Relaxed surfaces of YScNa2S4 (R-3m)

Miller indices refer to the conventional cell with roughly a = 3.9 Å, c = 39.9 Å. A slab's termination, or an adsorbate's site, needn't be the most stable one. Unless it was free, the lattice is the bulk crystal's, which may come from another functional.

A (01-18) slab (8 Na, 16 S, 4 Sc and 4 Y atoms), relaxed in r2SCAN:
32
Lattice="3.8707 0 0 0 15.9259 0 0 0 23.914" pbc="T T F"
S 0 4.691 7.522
S 0 0.933 7.743
Y 1.935 2.889 7.809
Na 1.935 6.804 7.764
S 0 12.395 7.777
Na 1.935 14.571 7.757
S 0 8.977 8.038
Sc 1.935 10.773 8.176
Na 0 4.942 10.423
Y 0 0.85 10.49
S 1.935 2.793 10.452
Sc 0 8.802 10.613
S 1.935 10.611 10.64
Na 0 12.77 10.601
S 1.935 7.06 10.689
S 1.935 14.885 10.655
S 0 8.733 13.225
S 0 0.907 13.259
Na 1.935 3.022 13.313
S 0 5.182 13.274
Sc 1.935 6.991 13.301
Y 1.935 14.943 13.424
Na 1.935 10.851 13.491
S 0 13 13.462
Sc 0 5.02 15.738
S 1.935 6.816 15.876
S 1.935 3.398 16.137
Na 0 8.988 16.15
Y 0 12.903 16.105
Na 0 1.221 16.157
S 1.935 14.86 16.171
S 1.935 11.101 16.392

A (0 1 -1 11) slab (20 Na, 40 S, 10 Sc and 10 Y atoms), relaxed in r2SCAN with the first 30 atoms held:
80
Lattice="7.7413 0 0 1.9353 18.0221 0 0 0 27.5579" pbc="T T F"
S 3.871 14.968 11.861
S 7.741 14.968 11.861
Sc 1.935 16.746 11.99
Sc 5.806 16.746 11.99
S 1.935 0.501 12.12
S 5.806 0.501 12.12
Na 3.871 2.604 12.553
Na 7.741 2.604 12.553
S 1.935 4.693 12.974
S 5.806 4.693 12.974
Y 3.871 6.592 13.216
Y 7.741 6.592 13.216
S 1.935 8.49 13.459
S 5.806 8.49 13.459
Na 3.871 10.579 13.879
Na 7.741 10.579 13.879
S 1.935 12.682 14.312
S 5.806 12.682 14.312
Sc 3.871 14.46 14.442
Sc 7.741 14.46 14.442
S 1.935 16.237 14.572
S 5.806 16.237 14.572
Na 1.935 0.318 15.005
Na 5.806 0.318 15.005
S 3.871 2.407 15.425
S 7.741 2.407 15.425
Y 1.935 4.306 15.668
Y 5.806 4.306 15.668
S 3.871 6.204 15.91
S 7.741 6.204 15.91
Na 7.742 7.701 7.704
S 1.923 9.536 8.023
S 5.819 9.536 8.023
Y 3.871 11.39 8.414
S 1.946 13.221 8.44
S 5.796 13.22 8.44
Y 7.742 11.423 8.462
Na 3.872 15.192 8.936
Na 7.741 15.192 8.937
S 1.936 17.27 9.422
S 5.806 17.269 9.422
S 3.871 2.675 9.631
S 7.741 2.686 9.623
Sc 1.934 1.003 9.73
Sc 5.808 1.003 9.73
Na 1.968 4.761 10.132
Na 5.773 4.761 10.132
S 7.742 6.964 10.428
S 3.871 6.972 10.51
Y 1.956 8.885 10.678
Y 5.786 8.885 10.678
S 3.871 10.806 11.005
S 7.742 10.793 11.036
Na 1.936 12.916 11.376
Na 5.805 12.916 11.376
Na 1.936 8.305 16.301
Na 5.805 8.305 16.3
S 3.871 10.475 16.591
S 7.741 10.467 16.615
Sc 1.91 12.266 16.894
Sc 5.831 12.266 16.894
S 7.741 14.025 17.002
S 3.87 14.039 17.059
Na 1.904 16.154 17.416
Na 5.837 16.154 17.416
S 5.806 0.098 18.028
Y 3.869 1.913 18.032
Y 7.743 1.913 18.032
S 1.935 0.081 18.058
S 1.935 3.815 18.394
S 5.806 3.813 18.397
Na 3.871 6.075 18.785
Na 7.741 6.078 18.788
Sc 3.87 9.887 18.979
Sc 7.741 9.913 19.019
S 1.926 8.22 19.131
S 5.815 8.22 19.131
S 1.945 11.632 19.386
S 5.795 11.632 19.386
Na 3.87 13.447 19.779

A (01-15) slab (16 Na, 32 S, 8 Sc and 8 Y atoms), relaxed in r2SCAN with the first 22 atoms held:
64
Lattice="7.7413 0 0 1.9353 14.3158 0 0 0 27.6452" pbc="T T F"
S 1.935 5.908 11.902
S 5.806 5.908 11.902
Na 3.871 3.801 12.222
Na 7.741 3.801 12.222
S 1.935 1.677 12.535
S 5.806 1.677 12.535
Sc 1.935 14.279 13.022
Sc 5.806 14.279 13.022
S 3.871 12.565 13.509
S 7.741 12.565 13.509
Na 1.935 10.44 13.823
Na 5.806 10.44 13.823
S 3.871 8.333 14.143
S 7.741 8.333 14.143
Y 1.935 6.467 14.565
Y 5.806 6.467 14.565
S 3.871 4.6 14.988
S 7.741 4.6 14.988
Na 1.935 2.493 15.308
Na 5.806 2.493 15.308
S 3.871 0.369 15.622
S 7.741 0.369 15.622
Na 5.806 12.723 7.7
S 3.893 10.856 7.763
S 7.719 10.856 7.763
Y 1.935 9.239 8.385
Y 5.806 9.165 8.397
S 3.853 7.248 8.73
S 7.759 7.248 8.729
Na 1.941 5.08 9.098
Na 5.8 5.082 9.105
S 3.871 2.878 9.436
S 7.741 2.907 9.449
Sc 1.913 1.374 10.115
Sc 5.829 1.374 10.115
S 5.806 13.891 10.341
S 1.935 13.924 10.432
Na 3.831 11.775 10.563
Na 7.781 11.776 10.564
S 5.806 9.646 11.024
S 1.935 9.652 11.024
Y 3.871 7.766 11.409
Y 7.741 7.765 11.408
Sc 3.869 13.002 16.081
Sc 7.743 13.003 16.081
S 1.935 11.239 16.442
S 5.806 11.231 16.453
Na 3.925 9.047 17
Na 7.687 9.048 16.999
S 5.806 6.855 17.298
S 1.935 6.891 17.396
Y 3.886 4.945 17.604
Y 7.726 4.945 17.605
S 1.935 3.27 18.229
S 5.806 3.251 18.23
Na 3.866 1.196 18.424
Na 7.746 1.193 18.417
S 3.885 13.432 18.607
S 7.726 13.432 18.607
Sc 5.806 11.602 18.901
Sc 1.935 11.673 18.877
S 3.845 10.189 19.603
S 7.767 10.189 19.603
Na 1.935 8.334 19.872
